Relaxed structures: Fm-3m NaCl(100) on R-3m Sr2NI(11-20)

7 cells of NaCl(100) on 2 of Sr2NI(11-20), with [013] along [2-201]; the film is strained by +2.4% and −3.2% in the plane and +0.4% along its normal. The learned potential PET-MAD placed the film on the substrate, for up to three pairs of terminations. DFT then relaxed up to 6 Å on each side of the interface, with the rest of the substrate held and the rest of the film rigid, and the same atoms of each slab alone.

The interface (49 Cl, 18 I, 18 N, 49 Na and 36 Sr atoms), relaxed in r2SCAN+rVV10:
170
Lattice="-4.622 7.7118 0 -9.2439 -7.7118 0 0 0 50.4" pbc="T T F"
I -9.245 3.849 6.916
I -2.312 3.849 6.916
Sr -8.925 -1.203 7.445
Sr -1.992 -1.203 7.445
Sr -11.874 1.201 7.446
Sr -4.941 1.201 7.446
N -6.94 0.003 7.907
N -0.007 0.003 7.907
N -10.405 0.005 9.24
N -3.472 0.005 9.24
I -8.092 -3.857 9.269
I -5.781 3.855 9.269
Sr -12.643 -1.416 9.406
Sr -5.71 -1.416 9.406
Sr -8.163 1.419 9.405
Sr -1.23 1.419 9.405
I -4.624 -3.858 11.401
Sr -9.191 -1.288 11.379
Sr -2.258 -1.288 11.379
Sr -11.611 1.29 11.379
Sr -4.678 1.29 11.379
I -2.313 3.854 11.401
N -6.934 -0.001 11.511
N -0.001 -0.001 11.511
I -8.088 -3.856 13.384
Sr -12.71 -1.314 13.384
Sr -5.777 -1.314 13.384
N -10.399 0 13.384
N -3.466 0 13.384
Sr -8.088 1.314 13.384
Sr -1.155 1.315 13.384
I -5.777 3.856 13.384
I -4.622 -3.856 15.386
Sr -9.244 -1.314 15.386
Sr -2.311 -1.315 15.386
N -6.933 0 15.386
N 0 0 15.386
Sr -11.555 1.314 15.386
Sr -4.622 1.315 15.386
I -2.311 3.856 15.386
I -8.088 -3.856 17.387
Sr -12.71 -1.314 17.387
Sr -5.777 -1.314 17.387
N -10.399 0 17.387
N -3.466 0 17.387
Sr -8.088 1.314 17.387
Sr -1.155 1.315 17.387
I -5.777 3.856 17.387
N -9.241 -7.708 19.315
N -6.93 -0.011 19.286
I -11.55 -3.841 19.407
Sr -9.211 -1.301 19.385
Sr -2.267 -1.288 19.364
Sr -11.59 1.287 19.373
Sr -4.65 1.284 19.385
I -9.236 3.835 19.382
Sr -5.702 -1.412 21.329
Sr -8.104 1.347 21.332
Sr -12.675 -1.367 21.412
Sr -1.228 1.414 21.41
I -8.093 -3.837 21.542
N -10.391 -0.001 21.489
N -3.459 -0.028 21.457
I -5.735 3.805 21.491
N -6.898 -0.055 22.919
N -0.027 0.047 23.032
Sr -2.13 -1.283 23.193
Sr -11.737 1.255 23.243
Sr -8.919 -1.222 23.373
Sr -4.929 1.185 23.406
I -9.125 3.716 23.624
I -2.376 3.957 23.735
Na -0.292 0.329 25.476
Cl -3.226 -0.194 25.747
Cl -11.443 0.822 26.208
Na -5.828 -0.908 26.327
Cl -8.473 -1.444 26.42
Cl -6.181 1.944 26.43
Na -8.866 1.595 26.483
Na -11.099 -2.148 26.587
Na -3.565 2.688 26.618
Na -7.091 4.62 26.684
Cl -4.548 5.38 26.669
Cl -10.145 -4.911 26.849
Na -7.628 -4.164 26.79
Cl -5.083 -3.473 27.012
Cl -10.952 -1.946 29.39
Na -8.312 -1.386 29.379
Cl -5.669 -0.769 29.364
Na -3.008 -0.26 29.449
Na -11.637 0.79 29.362
Cl -8.969 1.345 29.353
Na -6.323 1.927 29.377
Cl -3.695 2.478 29.409
Na -4.374 5.284 29.417
Na -10.273 -4.76 29.498
Cl -7.648 -4.143 29.522
Cl -0.39 0.247 29.513
Cl -7.002 4.681 29.466
Na -5.019 -3.567 29.587
Cl -10.293 -4.689 32.238
Na -7.652 -4.138 32.238
Cl -5.011 -3.587 32.238
Na -10.953 -1.935 32.238
Cl -8.312 -1.384 32.238
Na -5.671 -0.833 32.238
Cl -3.03 -0.282 32.238
Na -0.389 0.269 32.238
Cl -11.614 0.82 32.238
Na -8.973 1.37 32.238
Cl -6.331 1.921 32.238
Na -3.69 2.472 32.238
Na -6.992 4.676 32.238
Cl -4.351 5.226 32.238
Na -10.293 -4.689 35.026
Cl -7.652 -4.138 35.026
Na -5.011 -3.587 35.026
Cl -10.953 -1.935 35.026
Na -8.312 -1.384 35.026
Cl -5.671 -0.833 35.026
Na -3.03 -0.282 35.026
Cl -0.389 0.269 35.026
Na -11.614 0.82 35.026
Cl -8.973 1.37 35.026
Na -6.331 1.921 35.026
Cl -3.69 2.472 35.026
Cl -6.992 4.676 35.026
Na -4.351 5.226 35.026
Cl -10.293 -4.689 37.814
Na -7.652 -4.138 37.814
Cl -5.011 -3.587 37.814
Na -10.953 -1.935 37.814
Cl -8.312 -1.384 37.814
Na -5.671 -0.833 37.814
Cl -3.03 -0.282 37.814
Na -0.389 0.269 37.814
Cl -11.614 0.82 37.814
Na -8.973 1.37 37.814
Cl -6.331 1.921 37.814
Na -3.69 2.472 37.814
Na -6.992 4.676 37.814
Cl -4.351 5.226 37.814
Na -10.283 -4.681 40.619
Cl -7.647 -4.136 40.587
Na -5.001 -3.579 40.619
Cl -10.948 -1.933 40.587
Na -8.302 -1.376 40.619
Cl -5.666 -0.831 40.587
Na -3.02 -0.274 40.619
Cl -0.384 0.271 40.587
Na -11.604 0.827 40.619
Cl -8.967 1.372 40.587
Na -6.321 1.929 40.619
Cl -3.685 2.474 40.587
Cl -6.987 4.677 40.587
Na -4.34 5.234 40.619
Na -7.649 -4.134 43.332
Na -10.951 -1.931 43.332
Na -5.668 -0.829 43.332
Na -0.386 0.272 43.332
Na -8.97 1.374 43.332
Na -3.688 2.476 43.332
Na -6.989 4.679 43.332
Cl -10.29 -4.687 43.439
Cl -5.008 -3.586 43.439
Cl -8.309 -1.382 43.439
Cl -3.027 -0.281 43.439
Cl -11.611 0.821 43.439
Cl -6.329 1.923 43.439
Cl -4.348 5.228 43.439

The strained slab of Fm-3m NaCl(100) alone (49 Cl and 49 Na atoms), relaxed in r2SCAN+rVV10:
98
Lattice="-4.622 7.7118 0 -9.2439 -7.7118 0 0 0 30.24" pbc="T T F"
Cl -10.261 -4.718 6.711
Cl -4.979 -3.616 6.709
Cl -8.28 -1.412 6.711
Cl -3.001 -0.309 6.71
Cl -11.582 0.79 6.71
Cl -6.3 1.892 6.712
Cl -4.319 5.198 6.71
Na -7.62 -4.164 6.821
Na -10.921 -1.967 6.82
Na -5.639 -0.86 6.818
Na -0.358 0.24 6.82
Na -8.942 1.342 6.819
Na -3.66 2.45 6.82
Na -6.962 4.647 6.819
Na -10.261 -4.725 9.518
Na -4.98 -3.617 9.521
Na -8.281 -1.413 9.518
Na -3 -0.311 9.515
Na -11.581 0.787 9.515
Na -6.3 1.891 9.518
Na -4.32 5.2 9.519
Cl -7.621 -4.17 9.556
Cl -10.923 -1.967 9.556
Cl -5.64 -0.864 9.556
Cl -0.358 0.237 9.556
Cl -8.942 1.34 9.556
Cl -3.66 2.442 9.556
Cl -6.962 4.645 9.556
Cl -10.264 -4.721 12.33
Na -7.623 -4.17 12.33
Cl -4.981 -3.619 12.33
Na -10.924 -1.967 12.33
Cl -8.283 -1.416 12.33
Na -5.642 -0.865 12.33
Cl -3.001 -0.314 12.33
Na -0.359 0.236 12.33
Cl -11.584 0.787 12.33
Na -8.943 1.338 12.33
Cl -6.302 1.889 12.33
Na -3.661 2.44 12.33
Na -6.962 4.643 12.33
Cl -4.321 5.194 12.33
Na -10.264 -4.721 15.118
Cl -7.623 -4.17 15.118
Na -4.981 -3.619 15.118
Cl -10.924 -1.967 15.118
Na -8.283 -1.416 15.118
Cl -5.642 -0.865 15.118
Na -3.001 -0.314 15.118
Cl -0.359 0.236 15.118
Na -11.584 0.787 15.118
Cl -8.943 1.338 15.118
Na -6.302 1.889 15.118
Cl -3.661 2.44 15.118
Cl -6.962 4.643 15.118
Na -4.321 5.194 15.118
Cl -10.264 -4.721 17.906
Na -7.623 -4.17 17.906
Cl -4.981 -3.619 17.906
Na -10.924 -1.967 17.906
Cl -8.283 -1.416 17.906
Na -5.642 -0.865 17.906
Cl -3.001 -0.314 17.906
Na -0.359 0.236 17.906
Cl -11.584 0.787 17.906
Na -8.943 1.338 17.906
Cl -6.302 1.889 17.906
Na -3.661 2.44 17.906
Na -6.962 4.643 17.906
Cl -4.321 5.194 17.906
Na -10.254 -4.713 20.711
Cl -7.617 -4.168 20.679
Na -4.971 -3.612 20.711
Cl -10.919 -1.965 20.679
Na -8.273 -1.408 20.711
Cl -5.637 -0.863 20.679
Na -2.991 -0.307 20.711
Cl -0.354 0.238 20.679
Na -11.574 0.795 20.711
Cl -8.938 1.34 20.679
Na -6.292 1.897 20.711
Cl -3.656 2.442 20.679
Cl -6.957 4.645 20.679
Na -4.311 5.202 20.711
Na -7.62 -4.167 23.424
Na -10.921 -1.963 23.424
Na -5.639 -0.862 23.424
Na -0.357 0.24 23.424
Na -8.94 1.342 23.424
Na -3.658 2.443 23.424
Na -6.96 4.647 23.424
Cl -10.261 -4.72 23.531
Cl -4.979 -3.618 23.531
Cl -8.28 -1.415 23.531
Cl -2.998 -0.313 23.531
Cl -11.581 0.789 23.531
Cl -6.299 1.891 23.531
Cl -4.318 5.196 23.531
